Relaxed structures: AuBi2F12

Sheets with different numbers of layers were taken from layered AuBi2F12, stacked as in the bulk. Each sheet stands free in vacuum, and its atoms and in-plane lattice relaxed.

A sheet of AuBi2F12 (P-1), 1 layer, relaxed in rVV10:
15
Lattice="5.4237 0.0534 0 -2.5085 8.5939 0 0 0 17.9263" pbc="T T F"
F -0.372 5.476 6.324
F 4.556 0.76 7.374
F 1.913 4.306 7.759
F -1.307 7.479 7.87
F -0.763 3.364 8.255
Bi 0.08 5.429 8.322
F 1.496 7.167 8.916
Au 0 0 8.963
F 1.419 1.48 9.01
Bi 2.835 3.219 9.604
F 3.678 5.284 9.671
F 4.222 1.168 10.057
F 1.002 4.341 10.167
F -1.64 7.888 10.552
F 3.287 3.171 11.602

A sheet of AuBi2F12 (P-1), 1 layer, relaxed in r2SCAN+D3(BJ):
15
Lattice="5.3859 0.0339 0 -2.5216 8.5549 0 0 0 17.9263" pbc="T T F"
F -0.499 5.387 6.41
F 4.689 0.694 7.317
F 1.848 4.257 7.776
F -1.207 7.504 8.022
F -0.754 3.35 8.323
Bi 0.066 5.38 8.337
F 1.548 7.121 8.835
Au 0 0 8.963
F 1.317 1.468 9.092
Bi 2.799 3.209 9.589
F 3.619 5.239 9.603
F 4.071 1.085 9.904
F 1.016 4.332 10.15
F -1.824 7.895 10.609
F 3.364 3.202 11.516

A sheet of AuBi2F12 (P-1), 2 layers, relaxed in rVV10 (doubtful: the cells may differ in a second way, such as a distortion that only some of them made, so their differences needn't come from the stated change):
30
Lattice="5.5726 -0.0175 0 -2.6952 8.7931 0 0 0 22.5304" pbc="T T F"
F -0.024 5.862 6.755
F 0.225 0.894 7.1
F 2.29 4.489 8.012
F 2.178 7.388 8.307
F -0.688 7.951 8.266
F -0.367 3.651 8.515
Bi 0.512 5.717 8.738
Au 0.43 0.147 8.872
F 1.628 1.645 9.343
F 4.404 1.103 9.504
Bi 3.294 3.392 9.723
F -1.453 5.495 9.823
F 1.449 4.503 10.394
F 0.646 7.098 10.634
F -2.083 8.212 10.675
F 0.934 2.364 11.855
F 3.777 3.461 11.896
F 2.974 6.055 12.137
F 0.303 5.081 12.707
Bi 1.129 7.166 12.808
F 2.714 0.662 13.026
F 5.491 0.121 13.187
Au 1.116 1.636 13.658
Bi 3.912 4.842 13.793
F -0.783 6.925 14.015
F 2.245 3.17 14.224
F -0.461 2.625 14.264
F 2.133 6.07 14.518
F 1.321 0.889 15.43
F -1.125 4.714 15.775

A sheet of AuBi2F12 (P-1), 2 layers, relaxed in r2SCAN+D3(BJ) (doubtful: the cells may differ in a second way, such as a distortion that only some of them made, so their differences needn't come from the stated change):
30
Lattice="5.4757 -0.0301 0 -2.6684 8.7496 0 0 0 22.5304" pbc="T T F"
F -0.064 5.788 6.838
F 0.252 0.762 7.104
F 2.215 4.447 8.074
F 2.116 7.298 8.37
F -0.699 7.86 8.364
F -0.383 3.64 8.563
Bi 0.472 5.655 8.777
Au 0.407 0.104 8.874
F 1.552 1.598 9.303
F 4.313 1.056 9.412
Bi 3.2 3.36 9.75
F -1.466 5.438 9.823
F 1.397 4.46 10.397
F 0.607 6.983 10.648
F -2.124 8.209 10.674
F 0.971 2.31 11.856
F 3.716 3.506 11.882
F 2.925 6.029 12.133
F 0.312 5.081 12.708
Bi 1.122 7.129 12.781
F 2.678 0.683 13.119
F -0.037 0.172 13.227
Au 1.108 1.665 13.656
Bi 3.85 4.834 13.754
F -0.771 6.879 13.967
F -0.454 2.659 14.166
F 2.207 3.191 14.16
F 2.108 6.042 14.456
F 1.263 1.007 15.426
F -1.089 4.731 15.692
